Relaxed crystal structures

Cs2HgCdCl6 (Fm-3m), relaxed in r2SCAN+rVV10:
{"group": "Fm-3m", "cell": {"a": 10.502}, "sites": [["Cs", "8c", 0.25, 0.25, 0.25], ["Hg", "4a", 0, 0, 0], ["Cd", "4b", 0.5, 0.5, 0.5], ["Cl", "24e", 0.252, 0, 0]]}

Cs2CdZnCl6 (Fm-3m), relaxed in r2SCAN+rVV10:
{"group": "Fm-3m", "cell": {"a": 10.182}, "sites": [["Cs", "8c", 0.25, 0.25, 0.25], ["Zn", "4a", 0, 0, 0], ["Cd", "4b", 0.5, 0.5, 0.5], ["Cl", "24e", 0.2423, 0, 0]]}

Cs2AgRhCl6 (Fm-3m), relaxed in r2SCAN:
{"group": "Fm-3m", "cell": {"a": 10.189}, "sites": [["Cs", "8c", 0.25, 0.25, 0.25], ["Ag", "4a", 0, 0, 0], ["Rh", "4b", 0.5, 0.5, 0.5], ["Cl", "24e", 0.2661, 0, 0]]}

Cs2HgZnCl6 (Fm-3m), relaxed in r2SCAN+rVV10:
{"group": "Fm-3m", "cell": {"a": 10.245}, "sites": [["Cs", "8c", 0.25, 0.25, 0.25], ["Hg", "4a", 0, 0, 0], ["Zn", "4b", 0.5, 0.5, 0.5], ["Cl", "24e", 0.2599, 0, 0]]}

Cs2AgIrCl6 (Fm-3m), relaxed in r2SCAN+rVV10:
{"group": "Fm-3m", "cell": {"a": 10.117}, "sites": [["Cs", "8c", 0.25, 0.25, 0.25], ["Ag", "4a", 0, 0, 0], ["Ir", "4b", 0.5, 0.5, 0.5], ["Cl", "24e", 0.2654, 0, 0]]}

Cs2AgRhCl6 (P-3m1), relaxed in r2SCAN+rVV10:
{"group": "P-3m1", "cell": {"a": 7.077, "c": 6.359}, "sites": [["Cs", "2d", "1/3", "2/3", 0.7446], ["Rh", "1a", 0, 0, 0], ["Ag", "1b", 0, 0, 0.5], ["Cl", "6i", 0.1604, 0.8396, 0.2093]]}

Cs2AgRhCl6 (P4/mmm), relaxed in r2SCAN+rVV10:
{"group": "P4/mmm", "cell": {"a": 7.267, "c": 4.91}, "sites": [["Cs", "2e", 0, 0.5, 0.5], ["Rh", "1a", 0, 0, 0], ["Ag", "1c", 0.5, 0.5, 0], ["Cl", "1b", 0, 0, 0.5], ["Cl", "1d", 0.5, 0.5, 0.5], ["Cl", "4j", 0.2301, 0.2301, 0]]}
